Relaxed point defects in Gd5SbPt2 (I4/mcm)

Each is one defect in a periodic cell, named by the atoms that it adds and removes. Nearby atoms may have rearranged, and its site needn't be the most stable one. Unless it was free, the lattice is the bulk crystal's, which may come from another functional.

One interstitial H atom (Gd10HPt4Sb2, net moment 76.5 μB), relaxed in r2SCAN with the lattice free:
17
Lattice="-7.8777 0 0 0 -7.8777 0 11.8165 11.8164 6.8796" pbc="T T T"
Pt -2.971 -6.911 0.128
Gd -4.036 -4.037 0.141
Pt -5.101 -1.163 0.128
Gd -0.097 -0.098 0.141
Pt -6.91 -5.102 0.154
Pt -1.162 -2.973 0.154
Gd 1.157 -2.783 2.024
Gd -2.787 -1.348 1.996
Gd 2.592 1.151 1.996
Gd -1.351 2.586 2.024
Sb -0.097 -0.099 3.581
H -0.097 3.84 3.581
Sb 3.842 3.84 3.581
Gd 1.157 2.586 5.137
Gd 6.526 5.094 5.137
Gd 5.091 1.151 5.165
Gd 2.592 6.53 5.165
